Relaxed surfaces of S4Sc3Na (P63mc)

Miller indices refer to the conventional cell with roughly a = 3.7 Å, c = 25.4 Å. A slab's termination, or an adsorbate's site, needn't be the most stable one. Unless it was free, the lattice is the bulk crystal's, which may come from another functional.

A (0001) slab (4 Na, 16 S and 12 Sc atoms), relaxed in r2SCAN+rVV10 with the first 22 atoms held:
32
Lattice="3.69 0 0 0 6.3912 0 0 0 40.2886" pbc="T T F"
S 0 2.13 12.217
S 1.845 5.326 12.217
Sc 0 0 13.689
Sc 1.845 3.196 13.689
S 1.845 1.065 15.275
S 0 4.261 15.275
Sc 0 0 16.889
Sc 1.845 3.196 16.889
S 0 2.13 18.286
S 1.845 5.326 18.286
Na 1.845 1.065 20.144
Na 0 4.261 20.144
S 0 0 21.964
S 1.845 3.196 21.964
Sc 0 2.13 23.392
Sc 1.845 5.326 23.392
S 1.845 1.065 24.911
S 0 4.261 24.911
Sc 0 0 26.383
Sc 1.845 3.196 26.383
S 0 2.13 27.969
S 1.845 5.326 27.969
Na 1.845 5.323 7.726
S 0 0.018 9.269
S 1.845 3.18 9.274
Sc 1.845 1.09 10.685
Sc 0 4.236 10.677
Sc 1.845 3.214 29.601
Sc 0 6.373 29.598
S 1.845 1.055 30.987
S 0 4.268 30.965
Na 0 2.136 32.585

A (0001) slab (2 Na, 8 S and 6 Sc atoms), relaxed in r2SCAN+rVV10 with the first 10 atoms held:
16
Lattice="3.69 0 0 -1.845 3.1956 0 0 0 38.4306" pbc="T T F"
S 0 2.13 12.217
Sc 0 0 13.689
S 1.845 1.065 15.275
Sc 0 0 16.889
S 0 2.13 18.286
Na 1.845 1.065 20.144
S 0 0 21.964
Sc 0 2.13 23.392
S 1.845 1.065 24.911
Sc 0 0 26.383
Na 0 2.13 7.536
S 0 0 9.256
Sc 1.845 1.065 10.728
S 0 2.13 27.959
Sc 0 0 29.724
S 1.845 1.065 30.938
